Relaxed structures from a DFT study of a Ga dangling bond (backed by three N) near the interface of Si3N4 on the polar faces of GaN

They can include metastable forms and reference structures, such as a clean host or a free molecule. Learned potentials proposed many of the starting structures, and made any amorphous part.

A periodic cell (Ga150H41N292Si100, charge +1), relaxed in HSE06:
583
Lattice="11.0371 11.4701 0 -11.9201 11.4701 0 -0.2932 -0.2245 23.9293" pbc="T T T"
H -4.233 10.3 0.023
H 7.252 10.303 0.027
N -1.759 12.701 0.444
N 9.72 12.701 0.45
N 0.03 6.629 0.538
N -0.412 18.1 0.538
N -2.294 4.405 0.686
N -2.737 15.875 0.682
N 0.763 3.566 0.835
N 2.167 8.858 0.837
N -0.94 9.637 0.789
N -7.175 11.089 0.775
N 4.305 11.089 0.777
N -4.926 13.436 0.818
N 6.554 13.436 0.823
N -8.081 14.184 0.837
N 3.398 14.185 0.837
N 0.321 15.037 0.833
N -5.79 16.45 0.757
N 5.69 16.452 0.761
N 1.724 20.329 0.842
N -1.381 21.107 0.797
N 3.056 5.776 0.888
N -3.173 7.358 0.928
N -6.213 8.079 0.901
N 5.267 8.08 0.9
N -10.235 11.904 0.871
N 1.245 11.903 0.861
N 2.614 17.248 0.886
N -3.614 18.828 0.93
N -4.061 10.402 1.01
N 7.419 10.403 1.016
Ga -1.344 7.841 1.348
Ga -2.247 10.973 1.318
Ga 9.232 10.973 1.325
Ga -3.179 13.97 1.251
Ga 8.299 13.97 1.254
Ga 0.403 1.683 1.365
Ga -0.526 4.876 1.414
Ga 4.755 6.262 1.414
Ga 1.78 7.031 1.364
Ga 0.841 10.184 1.393
Ga -5.39 11.74 1.448
Ga -0.038 13.152 1.359
Ga -6.228 14.644 1.407
Ga 5.249 14.645 1.409
Ga -0.969 16.345 1.412
Ga 4.312 17.732 1.416
Ga 1.338 18.5 1.367
Ga -1.785 19.31 1.352
Ga 0.399 21.653 1.401
Ga 2.583 4.082 1.466
Ga -3.633 5.563 1.455
Ga -7.561 9.339 1.494
Ga 3.918 9.339 1.494
Ga 6.088 11.741 1.451
Ga -8.542 12.372 1.455
Ga 2.935 12.373 1.453
Ga 2.14 15.553 1.465
Ga -4.075 17.031 1.453
Ga -4.479 8.615 1.562
Ga 7 8.615 1.564
N 0.354 1.744 3.348
N -0.51 4.834 3.34
N -1.373 7.848 3.313
N -2.259 10.94 3.299
N 9.221 10.941 3.308
N -0.087 13.214 3.338
N -3.122 13.977 3.271
N 8.358 13.976 3.278
N -0.953 16.304 3.336
N -1.814 19.318 3.316
N 2.569 4.001 3.413
N -3.603 5.551 3.379
N 4.818 6.319 3.386
N 1.691 7.093 3.353
N -7.569 9.365 3.415
N 3.91 9.366 3.414
N 0.814 10.124 3.367
N -5.387 11.666 3.403
N 6.092 11.666 3.406
N -8.444 12.418 3.411
N 3.035 12.419 3.406
N -6.266 14.733 3.37
N 5.212 14.733 3.372
N 2.128 15.471 3.409
N -4.044 17.021 3.377
N 4.375 17.788 3.388
N 1.249 18.561 3.355
N 0.373 21.595 3.376
N -4.475 8.614 3.467
N 7.004 8.614 3.469
Ga 0.802 3.512 4
Ga -2.269 4.27 3.979
Ga 3.026 5.81 3.973
Ga -0.052 6.606 4.013
Ga -3.127 7.336 4.015
Ga 2.122 8.864 4.021
Ga -0.949 9.649 3.975
Ga -4.021 10.428 4.007
Ga 7.455 10.428 4.009
Ga -10.237 11.924 3.987
Ga 1.241 11.924 3.983
Ga -1.828 12.709 3.991
Ga 9.65 12.709 3.998
Ga -4.906 13.467 3.953
Ga 6.57 13.467 3.955
Ga -8.016 14.205 4.025
Ga 3.459 14.205 4.027
Ga 0.36 14.981 3.996
Ga -2.708 15.739 3.979
Ga -5.816 16.501 4.018
Ga 5.661 16.501 4.02
Ga 2.583 17.276 3.977
Ga -0.493 18.071 4.016
Ga -3.568 18.804 4.016
Ga 1.682 20.33 4.023
Ga -1.391 21.116 3.979
Ga -6.248 8.084 4.058
Ga 5.23 8.085 4.057
Ga -7.132 11.157 4.056
Ga 4.344 11.159 4.057
N -2.265 4.276 5.936
N 3.025 5.809 5.944
N -0.95 9.649 5.937
N -4.911 13.457 5.929
N 6.567 13.458 5.933
N -2.704 15.746 5.932
N 2.581 17.275 5.947
N -1.392 21.117 5.944
N -1.383 1.225 5.974
N 0.81 3.512 5.968
N -5.363 5.033 5.963
N -0.065 6.587 5.962
N -3.135 7.345 5.959
N -6.251 8.096 5.994
N 5.229 8.098 5.993
N -9.346 8.874 5.975
N 2.132 8.877 5.971
N -4.023 10.414 5.96
N 7.455 10.415 5.965
N -7.133 11.159 6.003
N 4.345 11.16 6.002
N -10.232 11.93 5.976
N 1.247 11.929 5.959
N -1.826 12.694 5.956
N -8.014 14.213 5.98
N 3.461 14.213 5.979
N 0.368 14.982 5.953
N -5.803 16.504 5.962
N -0.507 18.053 5.965
N -3.576 18.814 5.96
Ga 0.381 1.733 6.622
Ga -2.72 2.497 6.581
Ga 2.587 4.03 6.586
Ga -0.504 4.799 6.579
Ga -3.597 5.557 6.562
Ga 4.788 6.302 6.595
Ga 1.715 7.089 6.588
Ga -1.376 7.883 6.598
Ga -4.474 8.626 6.576
Ga 7.005 8.624 6.576
Ga -7.581 9.37 6.613
Ga 3.895 9.373 6.611
Ga -10.669 10.144 6.613
Ga 0.809 10.154 6.617
Ga -2.262 10.913 6.609
Ga 9.214 10.906 6.609
Ga -5.356 11.68 6.597
Ga 6.118 11.68 6.598
Ga -8.465 12.436 6.614
Ga 3.004 12.436 6.619
Ga -0.061 13.202 6.62
Ga -3.155 13.964 6.582
Ga -6.24 14.715 6.588
Ga 5.23 14.715 6.589
Ga 2.135 15.494 6.596
Ga -0.94 16.257 6.589
Ga -4.033 17.022 6.563
Ga 4.342 17.77 6.598
Ga 1.272 18.552 6.592
Ga -1.817 19.344 6.602
N -2.722 2.5 8.546
N -0.493 4.805 8.538
N -3.599 5.567 8.502
N -6.69 6.289 8.547
N 4.794 6.291 8.545
N 1.719 7.091 8.534
N -4.482 8.629 8.522
N 6.999 8.628 8.523
N -3.16 13.969 8.537
N -6.25 14.708 8.543
N 5.226 14.709 8.544
N -0.928 16.261 8.543
N -4.038 17.036 8.501
N 1.276 18.556 8.537
N 0.39 1.733 8.647
N 2.591 4.028 8.552
N -1.371 7.91 8.55
N -7.586 9.357 8.556
N 3.894 9.358 8.552
N -10.662 10.141 8.597
N 0.817 10.15 8.59
N -2.264 10.911 8.571
N 9.214 10.905 8.581
N -5.369 11.666 8.562
N 6.109 11.666 8.564
N -8.465 12.437 8.581
N 3.006 12.437 8.577
N -0.052 13.199 8.595
N 2.136 15.489 8.556
N -1.81 19.374 8.555
Ga -2.278 4.308 9.126
Ga -0.053 6.618 9.135
Ga -3.145 7.358 9.12
Ga -6.242 8.08 9.141
Ga 5.236 8.085 9.139
Ga -2.713 15.77 9.128
Ga -0.494 18.067 9.139
Ga -3.586 18.822 9.121
Ga -1.422 1.219 9.17
Ga 0.844 3.563 9.184
Ga -5.352 5.019 9.156
Ga 3.023 5.814 9.195
Ga -9.338 8.849 9.223
Ga 2.135 8.865 9.219
Ga -4.032 10.398 9.189
Ga 7.437 10.393 9.191
Ga -7.147 11.136 9.178
Ga 4.318 11.142 9.175
Ga -10.185 11.887 9.242
Ga -1.832 12.7 9.192
Ga -4.922 13.45 9.186
Ga 6.542 13.45 9.188
Ga -8.013 14.225 9.213
Ga 3.454 14.221 9.214
Ga 0.393 14.984 9.238
Ga -5.788 16.489 9.155
Ga 2.573 17.267 9.198
Ga -0.932 9.685 9.283
Ga 1.266 11.914 9.279
Ga -1.375 21.14 9.288
N -3.132 7.375 11.036
N -3.575 18.846 11.037
N -2.277 4.338 11.051
N -5.334 4.981 11.109
N 3.009 5.809 11.142
N -0.057 6.641 11.055
N -6.232 8.044 11.079
N 5.249 8.048 11.077
N -7.202 11.091 11.117
N 4.284 11.091 11.113
N -1.856 12.713 11.133
N -2.72 15.809 11.053
N -5.777 16.453 11.108
N 2.566 17.272 11.145
N -0.499 18.102 11.059
N -1.408 1.237 11.175
N 0.839 3.559 11.236
N -9.334 8.834 11.183
N 2.148 8.835 11.177
N -4.049 10.392 11.161
N 7.435 10.396 11.164
N -4.926 13.431 11.154
N 6.559 13.431 11.16
N -8.023 14.226 11.171
N 3.458 14.226 11.17
N 0.39 14.998 11.235
N -0.923 9.744 11.318
N -10.204 11.895 11.303
N 1.28 11.897 11.262
N -1.365 21.209 11.328
Ga 0.384 1.742 11.447
Ga -2.719 2.579 11.707
Ga -0.533 4.893 11.655
Ga -3.611 5.626 11.717
Ga -6.68 6.247 11.708
Ga 4.806 6.254 11.707
Ga -1.389 7.904 11.734
Ga -4.48 8.584 11.706
Ga 6.999 8.581 11.708
Ga 3.932 9.28 11.749
Ga -5.438 11.628 11.719
Ga 6.034 11.625 11.72
Ga -3.143 14.033 11.698
Ga -0.957 16.333 11.654
Ga -4.045 17.09 11.717
Ga -1.83 19.352 11.736
Ga 1.677 7.06 11.817
Ga -7.545 9.276 11.754
Ga -0.086 13.182 11.845
Ga -6.244 14.688 11.775
Ga 5.223 14.687 11.778
Ga 1.235 18.514 11.819
Ga 2.636 4.068 11.926
Ga -2.35 11.003 11.864
Ga 9.124 10.971 11.894
Ga -8.405 12.438 11.877
Ga 3.051 12.432 11.858
Ga 2.164 15.521 11.923
Ga -10.558 10.07 12.033
Ga 0.931 10.107 12.009
H 3.324 12.587 13.444
H -0.23 12.989 13.388
H -8.204 12.579 13.456
N -2.489 2.938 13.55
N -0.674 5.196 13.585
N -3.389 5.76 13.631
N -6.462 6.087 13.603
N 5.022 6.093 13.602
N -1.486 7.807 13.629
N -4.497 8.263 13.593
N 6.985 8.274 13.597
N -5.811 11.486 13.552
N 5.669 11.476 13.552
N -2.978 14.418 13.55
N -1.123 16.662 13.587
N -3.834 17.24 13.632
N -1.925 19.281 13.632
N 1.399 7.13 13.738
N -7.424 8.669 13.744
N 4.059 8.672 13.741
N 0.955 18.595 13.74
N 2.959 4.279 13.796
N 2.507 15.742 13.8
N -2.893 11.467 13.938
N 8.593 11.458 13.943
N -6.339 14.596 13.873
N 5.135 14.593 13.872
H -0.009 4.523 13.994
N -9.919 9.804 13.962
N 1.567 9.811 13.959
H -0.458 15.998 14.01
Si -2.311 4.568 14.078
H -7.216 9.599 14.134
H 4.265 9.605 14.127
H -5.368 14.847 14.088
H 6.1 14.85 14.101
Si -2.764 16.038 14.08
Si -3.08 7.405 14.152
Si -5.985 7.595 14.195
Si 5.496 7.603 14.196
Si -3.52 18.879 14.154
Si -0.218 6.836 14.266
Si -0.663 18.297 14.268
Si -7.357 16.113 14.361
Si 4.108 16.108 14.362
Si 2.383 8.336 14.482
H -2.154 10.973 14.488
H 9.317 10.958 14.506
H 0.017 14.118 14.467
Si 1.941 19.795 14.486
H 0.521 2.556 14.554
Si -4.516 11.178 14.624
Si 6.959 11.175 14.625
Si -6.3 12.807 14.595
Si 5.157 12.8 14.583
Si -3.076 13.184 14.715
Si 8.397 13.183 14.72
N 0.564 3.385 15.13
N 0.115 14.865 15.156
Si 2.186 3.915 15.265
Si -10.586 10.586 15.257
Si 0.898 10.592 15.255
N -4.654 12.841 15.294
N 6.822 12.843 15.281
Si 1.736 15.376 15.273
N -10.419 12.277 15.463
N 1.083 12.268 15.509
N -2.263 4.312 15.741
N -0.804 10.642 15.677
N -2.711 15.789 15.745
N -1.247 22.1 15.688
N -8.559 14.206 15.837
N 2.928 14.205 15.845
N -1.362 1.827 15.898
N -5.789 7.641 15.904
N 5.694 7.643 15.906
N -3.014 7.847 15.857
N -4.893 10.168 15.923
N 6.591 10.171 15.929
N -7.265 11.933 15.898
N 4.219 11.93 15.903
N -1.812 13.302 15.907
N -3.451 19.322 15.859
N -0.394 6.779 16.012
N -0.832 18.249 16.015
N -7.224 16.293 16.089
N 4.259 16.294 16.091
Si -0.853 3.451 16.167
N -8.679 8.04 16.174
N 2.806 8.035 16.169
Si -1.301 14.925 16.173
Si -0.107 0.784 16.298
Si -0.537 12.268 16.284
Si -8.907 12.643 16.261
Si 2.581 12.644 16.281
H -2.429 5.093 16.361
N 1.944 5.252 16.392
Si -4.445 8.581 16.437
Si 7.038 8.583 16.441
H -2.873 16.572 16.361
N 1.507 16.72 16.403
Si -1.676 7.576 16.898
Si -7.103 7.922 16.902
Si 4.377 7.923 16.901
N -10.177 10.045 16.895
N 1.288 10.018 16.893
Si -6.206 10.862 16.917
Si 5.272 10.861 16.922
Si -2.115 19.043 16.901
Si -7.396 14.801 16.982
Si 4.09 14.803 16.985
H -5.507 13.521 17.069
H 5.971 13.514 17.07
Si 3.438 5.39 17.202
Si 0.491 5.748 17.153
Si 3.001 16.857 17.207
Si 0.051 17.213 17.157
Si -0.364 10.191 17.298
Si -0.796 21.654 17.309
N -7.232 9.573 17.519
N 4.245 9.572 17.521
N -0.401 4.203 17.606
Si -8.963 9.163 17.599
Si 2.511 9.158 17.599
N -0.85 15.678 17.614
N -6.242 13.816 17.716
N 5.242 13.816 17.719
H -4.664 6.042 17.84
H -5.109 17.517 17.844
N -1.178 8.906 17.935
N -9.351 12.824 17.903
N 2.149 12.821 17.925
N -1.609 20.371 17.942
N -0.143 0.302 18.008
N -0.583 11.777 18.003
N -2.075 6.42 18.087
N 4.058 6.693 18.099
N -4.397 8.764 18.15
N -2.519 17.894 18.092
N 3.62 18.163 18.101
N 3.486 3.996 18.195
N 7.083 8.764 18.153
N -5.08 11.585 18.171
N 6.401 11.585 18.175
N 3.056 15.466 18.203
H -9.859 12.07 18.338
H 1.603 12.08 18.337
N 0.605 6.742 18.583
N 0.162 18.21 18.587
H -3.185 13.608 18.694
H 8.282 13.611 18.722
Si -3.547 5.984 18.797
Si -3.99 17.455 18.8
Si -4.113 10.357 18.876
Si 7.365 10.356 18.879
Si -9.25 14.189 18.932
Si 2.237 14.191 18.941
Si -1.413 3.884 19.048
N -1.821 2.202 19.113
N -2.266 13.673 19.119
Si -1.857 15.354 19.052
Si -6.027 12.741 19.151
Si 5.454 12.742 19.155
N -3.119 4.419 19.34
N -9.371 8.843 19.328
N 2.11 8.84 19.331
N -3.564 15.89 19.339
Si -1.114 0.677 19.427
Si -0.909 6.507 19.374
Si -1.553 12.149 19.42
Si -1.351 17.976 19.378
N -2.502 10.668 19.494
N 8.977 10.666 19.496
Si -1.372 9.292 19.635
Si -1.813 20.76 19.642
Si -4.975 8.119 19.716
Si 6.503 8.118 19.719
Si 4.277 6.27 19.821
Si 3.836 17.741 19.823
Si 1.604 7.259 19.935
N -6.943 11.39 19.95
Si 1.162 18.729 19.934
N 1.307 3.022 19.969
N 4.538 11.392 19.954
N 0.869 14.495 19.971
N -0.541 4.971 20.07
N -8.092 13.745 20.097
N 3.389 13.749 20.111
N -0.986 16.441 20.077
N -3.979 6.853 20.245
N -6.495 16.365 20.171
N 4.987 16.366 20.176
N -4.422 18.323 20.249
N 2.564 5.854 20.267
N -1.583 7.767 20.314
N -6.582 7.919 20.267
N 4.895 7.918 20.266
N -4.838 9.748 20.314
N 6.641 9.746 20.318
N 2.125 17.326 20.269
N -2.025 19.237 20.319
Si -4.366 4.041 20.438
N -5.521 13.942 20.36
N 5.963 13.944 20.364
Si -4.809 15.508 20.436
N -9.78 11.785 20.496
N 1.7 11.784 20.503
Si 1.13 4.652 20.612
N -0.026 9.884 20.583
Si -9.759 10.058 20.573
Si 1.72 10.058 20.573
Si 0.688 16.122 20.613
N -0.467 21.355 20.585
Si -7.024 14.824 20.75
Si -6.695 9.732 20.799
Si 4.784 9.733 20.801
Si -8.146 12.19 20.797
Si 3.334 12.191 20.801
Si 4.459 14.826 20.757
N -0.487 0.928 21.14
Si 1.133 1.594 21.054
H -0.383 10.696 21.099
N -0.927 12.399 21.137
Si 0.692 13.065 21.054
H -0.824 22.166 21.103
Si -2.787 7.365 21.467
N 0.695 7.355 21.544
H 0.151 8.215 21.494
Si -3.229 18.835 21.471
N 0.254 18.826 21.545
H -0.292 19.685 21.495
N -8.338 9.883 21.665
N 3.142 9.882 21.667
Si -4.215 10.085 21.913
Si 7.263 10.084 21.916
N -4.114 4.297 22.175
N -3.547 11.741 22.152
N 7.931 11.741 22.154
N -4.558 15.765 22.172
N 0.774 4.823 22.32
N -3.28 8.734 22.32
N 8.2 8.734 22.323
N 0.333 16.295 22.321
N -1.932 6.019 22.358
N -5.947 10.142 22.398
N 5.532 10.14 22.401
N -7.406 15.094 22.407
N 4.077 15.096 22.413
N -2.375 17.489 22.36
Si -1.67 1.251 22.509
N 1.675 2.294 22.539
N -1.357 3.025 22.527
H -4.351 12.285 22.481
H 7.127 12.287 22.479
N -7.848 12.402 22.471
N 3.633 12.402 22.475
Si -2.111 12.721 22.504
N 1.235 13.767 22.539
N -1.798 14.496 22.524
H -5.991 6.112 22.562
H 5.484 6.109 22.557
Si -0.168 6.228 22.64
Si -0.609 17.699 22.641
Si -2.509 4.39 22.838
Si -2.951 15.86 22.836
Si -6.136 16.183 22.935
Si 5.344 16.186 22.939
Si 0.379 3.346 23.042
Si -7.424 10.823 22.953
Si 4.055 10.823 22.956
Si -8.493 13.869 23.044
Si 2.986 13.87 23.045
Si -0.062 14.817 23.041
H 1.93 8.637 23.747
H -1.301 9.397 23.7
H -1.742 20.869 23.708
H -3.518 7.293 23.849
H -6.466 7.909 23.812
H 5.015 7.911 23.812
H 1.484 20.109 23.751
H -3.957 18.765 23.851
